Relaxed structures from a DFT study of anatase TiO2 with 3 Ce for Ti in 8 formula units; one quasi-random cell, stress-free

They can include metastable forms, forms that only their symmetry keeps from distorting, and reference structures, such as a clean host or a free molecule. Many lattices were held, and may come from another functional. Learned potentials proposed many of the starting structures, and made any amorphous part.

A crystal, started in the anatase structure (3 Ce, 16 O and 5 Ti atoms), relaxed in PBEsol with the lattice free:
24
Lattice="3.9625 3.9809 0.0774 4.0022 -4.0193 -0.0688 -0.0091 -0.1841 -10.2936" pbc="T T T"
Ti 3.979 0.13 -10.269
O 4.059 -2.294 -10.062
O 3.869 1.892 -9.923
O 3.865 -0.013 -8.344
O 3.977 3.664 -8.272
Ce 3.98 -2.192 -7.897
Ti 3.876 1.834 -7.751
O 5.744 1.77 -7.313
O 2.048 1.795 -7.216
O 3.78 1.962 -5.683
O 4.094 -2.113 -5.634
Ti 5.937 -2.111 -5.157
Ce 5.854 1.957 -5.082
O 5.941 -0.255 -4.666
O 2.016 0.044 -4.562
O 1.91 1.77 -3.024
O 1.99 -1.93 -2.927
Ti 1.996 -0.084 -2.484
Ce 5.948 -0.213 -2.4
O 0.141 -0.069 -1.941
O 3.814 0.067 -1.949
O 2.019 -0.012 -0.337
O 5.828 0.077 -0.257
Ti 0.233 0.088 -0.012

A crystal, started in the anatase structure (3 Ce, 16 O and 5 Ti atoms), relaxed in r2SCAN+rVV10 with the lattice free:
24
Lattice="3.8998 3.9657 0.1573 3.9576 -4.0218 -0.1613 0.0072 -0.401 -10.4008" pbc="T T T"
Ti 3.938 -0.175 -10.353
O 4.03 -2.516 -10.213
O 3.821 1.594 -9.941
O 3.891 -0.346 -8.444
O 3.845 3.375 -8.332
Ce 3.973 -2.518 -8.008
Ti 3.838 1.54 -7.854
O 5.658 1.459 -7.346
O 2.08 1.288 -7.208
O 4.092 -2.097 -5.765
O 3.729 2.159 -5.724
Ce 1.885 -1.973 -5.283
Ti 5.906 -2.119 -5.23
O 5.851 -0.226 -4.722
O 2.148 0.051 -4.564
O 5.769 -2.268 -3.208
O 1.931 -1.939 -3.014
Ce 5.84 -0.24 -2.468
Ti 1.961 -0.116 -2.514
O 0.12 -0.098 -1.962
O 3.742 0.061 -1.943
O 1.96 -0.049 -0.32
O 5.795 0.04 -0.286
Ti 0.155 0.083 -0.023

A crystal, started in the anatase structure (3 Ce, 16 O and 5 Ti atoms), relaxed in r2SCAN+rVV10 with the lattice free:
24
Lattice="3.4502 3.728 0.1297 3.6057 -3.85 -0.5363 0.5815 -0.7659 -10.9903" pbc="T T T"
Ti 7.244 -1.228 -11.323
Ti 3.568 -1.148 -11.057
O 3.417 -2.97 -10.852
O 4.134 0.859 -10.737
O 1.961 -0.542 -10.356
O 4.416 -1.173 -9.351
O 3.4 2.281 -8.87
Ce 4.521 -3.32 -8.818
Ti 4.314 0.613 -8.728
O 5.865 0.901 -7.823
O 2.991 0.039 -7.521
O 4.911 -1.913 -6.775
O 4.134 2.603 -6.302
Ce 2.832 -1.592 -5.944
Ti 2.761 2.152 -5.167
O 6.303 0.04 -4.862
O 2.888 0.303 -4.606
O 4.69 -1.885 -4.157
O 4.606 2.101 -3.742
Ti 1.178 0.122 -3.155
Ce 4.707 0.009 -3.011
O 6.945 -0.031 -2.248
O 2.571 -0.005 -1.98
O 4.84 -0.562 -0.917

A crystal, started in the anatase structure (3 Ce, 16 O and 5 Ti atoms), relaxed in LDA with the lattice free:
24
Lattice="3.2789 3.7315 0.0013 3.2748 -3.7045 -1.1897 1.5438 -1.5362 -11.4119" pbc="T T T"
Ti 5.197 -1.411 -11.98
O 5.276 -3.379 -11.555
O 5.318 0.648 -10.841
O 6.621 -1.664 -10.538
O 3.899 -1.429 -10.332
Ce 3.975 -3.543 -9.488
Ti 3.897 0.266 -9.314
O 5.397 0.417 -8.251
O 2.823 -0.43 -7.96
O 4.655 -2.359 -7.582
O 3.968 2.137 -6.66
Ce 2.791 -2.11 -6.39
O 6.236 -0.509 -5.539
Ti 2.868 1.539 -5.322
O 4.724 -2.456 -5.006
O 3.016 -0.335 -4.928
O 4.745 1.446 -4.255
Ce 4.929 -0.724 -3.54
Ti 1.574 -0.606 -3.421
O 3.092 -0.726 -2.31
O 3.792 3.142 -1.868
O 5.229 0.433 -1.545
O 2.042 1.114 -1.042
Ti 0.625 0.24 -0.078
